Computed properties of HfNb3PtIn (P1)

This crystal was built from Nb4PdIn (Cmmm; itself a constructed crystal) by replacing 25% of the Nb by Hf in an ordered pattern, then replacing Pd by Pt.

The geometry is from r2SCAN (our DFT code, 500 eV cutoff). Values from the hybrid HSE12s (our DFT code) and PBEsol (our DFT code) follow a separate relaxation.

Computing times, on virtual CPUs of a shared AMD EPYC server
Method | k-points | One run
r2SCAN (our DFT code) | 6×6×4 | 2.1 min on 2 CPUs
PBEsol (our DFT code) | 6×6×4 | 2.4 min on 1 CPU
rMS-RPBEl (VASP) | 6×6×4 | not given
r2SCAN+SOC (our DFT code) | 6×6×4 | 2.9 min on 6 CPUs
HSE12s (our DFT code) | 6×6×4 | 2.9 min on 8 CPUs
One run is the wall time to compute the 12-atom cell from scratch, at fixed geometry with those k-points, plus any analysis of its bands, orbitals and charges, which differs between methods.

HSE12s tends to make a metal's bands too wide and its moments too large, so a GGA is often nearer to measurement. HSE12s is a refit of the screened hybrid HSE06, with more exact exchange of half the range. The density of states is a broadened average over interpolated bands, and can be 20% or more from the value at the Fermi level itself.

data_HfNb3PtIn
_symmetry_space_group_name_H-M 'P1'
_symmetry_Int_Tables_number 1
_cell_length_a 5.714
_cell_length_b 5.715
_cell_length_c 7.13
_cell_angle_alpha 99.26
_cell_angle_beta 99.04
_cell_angle_gamma 101.76
loop_
_atom_site_label
_atom_site_fract_x
_atom_site_fract_y
_atom_site_fract_z
Nb1 0.6703 0.664 0.6671
Hf1 0.1669 0.1708 0.6768
Nb2 0.3371 0.3378 0.3301
Nb3 0.8273 0.8289 0.3331
Nb4 0.3316 0.8387 0.3416
Hf2 0.836 0.331 0.3337
Nb5 0.1718 0.6689 0.6571
Nb6 0.6604 0.159 0.6619
Pt1 0.9961 0.0013 0.002
Pt2 0.5045 0.5003 0.0017
In1 0.4949 0.992 0.9988
In2 0.003 0.5075 0.9961

Property | r2SCAN | HSE12s | PBEsol
Formation energy (eV/atom) | −0.302 | n/a | −0.266
Volume per atom (Å³) | 18.38 | 18.30 | 17.92
Bulk modulus (GPa) | n/a | n/a | 167
Density of states within 0.4 eV of E_F (states/eV per atom) | 0.78 | 0.68 | 0.80
Shear modulus (GPa) | n/a | n/a | 47

It has no band gap in r2SCAN. It has none in HSE12s either.

At 0 K, r2SCAN finds no imaginary vibration at the zone centre.